Relaxed crystal structures

Ti6Sn2P (P-62m), relaxed in r2SCAN:
{"group": "P-62m", "cell": {"a": 7.146, "c": 3.559}, "sites": [["Ti", "3f", 0.2368, 0, 0], ["Ti", "3g", 0.6269, 0, 0.5], ["Sn", "2c", "1/3", "2/3", 0], ["P", "1b", 0, 0, 0.5]]}

YTiP (P4/nmm), relaxed in r2SCAN:
{"group": "P4/nmm", "origin": 2, "cell": {"a": 3.869, "c": 7.596}, "sites": [["Y", "2c", 0.25, 0.25, 0.3529], ["Ti", "2a", 0.75, 0.25, 0], ["P", "2c", 0.25, 0.25, 0.7679]]}

Ti4Ni2P3 (Amm2), relaxed in r2SCAN:
{"group": "Amm2", "cell": {"a": 3.461, "b": 10.773, "c": 6.313}, "sites": [["Ti", "2a", 0, 0, 0], ["Ti", "2b", 0.5, 0, 0.3437], ["Ti", "4d", 0, 0.2048, 0.3813], ["Ni", "4e", 0.5, 0.1273, 0.7155], ["P", "2a", 0, 0, 0.6117], ["P", "4e", 0.5, 0.1694, 0.0823]]}

Ti3Ni4P4 (Immm), relaxed in r2SCAN:
{"group": "Immm", "cell": {"a": 11.906, "b": 6.472, "c": 3.522}, "sites": [["Ti", "2d", 0.5, 0, 0.5], ["Ti", "4e", 0.113, 0, 0], ["Ni", "8n", 0.3241, 0.1967, 0], ["P", "4f", 0.2224, 0.5, 0], ["P", "4h", 0, 0.2118, 0.5]]}

YTiP (I4/mmm), relaxed in r2SCAN:
{"group": "I4/mmm", "cell": {"a": 3.878, "c": 15.181}, "sites": [["Y", "4e", 0, 0, 0.3243], ["Ti", "4c", 0, 0.5, 0], ["P", "4e", 0, 0, 0.1197]]}
